Relaxed structures: Pm-3m PrCd(110) on Fm-3m Ca(110)

2 cells of PrCd(110) on 2 of Ca(110), with [1-1-1] along [1-1-2]; the film is strained by +2.0% and +2.0% in the plane and −2.0% along its normal. The learned potential PET-MAD placed the film on the substrate, for up to three pairs of terminations. DFT then relaxed up to 6 Å on each side of the interface, with the rest of the substrate held and the rest of the film rigid, and the same atoms of each slab alone.

The interface (12 Ca, 10 Cd and 10 Pr atoms), relaxed in r2SCAN+rVV10:
32
Lattice="3.928 5.555 0 -3.928 5.555 0 0 0 36" pbc="T T F"
Ca 1.958 2.772 6.559
Ca 1.958 8.327 6.559
Ca -0.001 5.549 8.451
Ca -0.001 11.104 8.451
Ca -1.958 2.778 10.385
Ca -1.958 8.333 10.385
Ca -3.92 5.559 12.314
Ca 0.008 5.559 12.314
Ca -1.955 2.79 14.391
Ca 1.97 2.789 14.389
Ca 0.008 0.021 16.063
Ca 0.008 5.586 16.065
Pr 0.002 2.808 18.454
Pr 0.007 8.364 18.467
Cd -1.959 5.622 18.62
Cd 1.973 5.62 18.621
Cd -1.978 8.087 21.132
Cd 1.994 8.085 21.135
Pr 0.007 5.37 21.228
Pr 0.007 10.893 21.229
Pr 0.008 2.682 23.867
Cd -1.956 5.46 23.867
Cd 1.972 5.46 23.867
Pr 0.008 8.237 23.867
Pr 0.005 5.457 26.534
Pr 0.005 11.012 26.534
Cd -1.952 8.24 26.735
Cd 1.976 8.24 26.735
Cd -1.952 5.458 29.194
Cd 1.976 5.458 29.194
Pr 0.007 2.677 29.36
Pr 0.007 8.232 29.36

The strained slab of Pm-3m PrCd(110) alone (10 Cd and 10 Pr atoms), relaxed in r2SCAN+rVV10:
20
Lattice="3.928 5.555 0 -3.928 5.555 0 0 0 24" pbc="T T F"
Pr 0.011 2.51 6.719
Pr 0.011 8.065 6.719
Cd -1.953 5.287 6.751
Cd 1.975 5.287 6.751
Pr 0.011 5.287 9.349
Cd -1.953 8.064 9.294
Cd 1.975 8.064 9.294
Pr 0.011 10.842 9.349
Pr 0.011 2.51 11.997
Cd -1.953 5.287 11.997
Cd 1.975 5.287 11.997
Pr 0.011 8.065 11.997
Pr 0.007 5.284 14.663
Pr 0.007 10.839 14.663
Cd -1.949 8.067 14.864
Cd 1.979 8.067 14.864
Cd -1.95 5.286 17.323
Cd 1.978 5.286 17.323
Pr 0.01 2.505 17.489
Pr 0.01 8.06 17.489
